Computed properties of Hf3Zr3N2 (R-3)

This crystal was built from Hf3N (R-3c; itself a constructed crystal) by making a 2 + 2 superlattice of Hf and Zr (0001) planes.

How was it computed?
Structure relaxed by r2SCAN in the program VASP. Relaxed separately: PBEsol (Quantum ESPRESSO) and the machine-learned potential SevenNet-l3i5.

Computing times, on virtual CPUs of a shared Intel Xeon server
Method | k-points | One run
r2SCAN (VASP) | 7×7×7 | not given
r2SCAN (GPAW) | 7×7×7 | 3.7 h on 8 CPUs
PBEsol (Quantum ESPRESSO) | 7×7×7 | not given
SevenNet-l3i5 | n/a | under 1 s on 1 CPU
One run is the wall time to compute the 16-atom cell from scratch, at fixed geometry with those k-points, plus any analysis of its bands, orbitals and charges, which differs between methods.

The density of states is a broadened average over interpolated bands, and can be 20% or more from the value at the Fermi level itself.

What does the calculation predict?
Formation energy (eV/atom): r2SCAN gives −1.067, PBEsol gives −1.046, SevenNet-l3i5 gives −0.982
Volume per atom (Å³): r2SCAN gives 17.73, PBEsol gives 17.28, SevenNet-l3i5 gives 17.98
Bulk modulus (GPa): SevenNet-l3i5 gives 135
Density of states within 0.4 eV of E_F (states/eV per atom): r2SCAN gives 0.67, PBEsol gives 0.73

It has no band gap in r2SCAN, and the states at the Fermi level are mainly Zr d and Hf d.

What is known of its stability?
At 0 K, SevenNet-l3i5 finds no imaginary vibration in a supercell of 64 atoms.

Where are the atoms?
The crystal is trigonal (R-3). Its primitive cell in fractional coordinates:
a, b, c = 5.606, 5.606, 10.916 Å; α, β, γ = 90°, 75.12°, 120°
N 0.5 0.75 0.75
N 0.5 0.25 0.25
N 0.9955 0.9977 0.0068
N 0.0045 0.5023 0.4932
Zr 0.0962 0.7216 0.8772
Zr 0.9038 0.7784 0.6228
Zr 0.7483 0.0267 0.8772
Zr 0.2517 0.4733 0.6228
Zr 0.4013 0.3746 0.8772
Zr 0.5987 0.1254 0.6228
Hf 0.0979 0.2225 0.3729
Hf 0.9021 0.2775 0.1271
Hf 0.7518 0.5292 0.3729
Hf 0.2482 0.9708 0.1271
Hf 0.4046 0.8753 0.3729
Hf 0.5954 0.6247 0.1271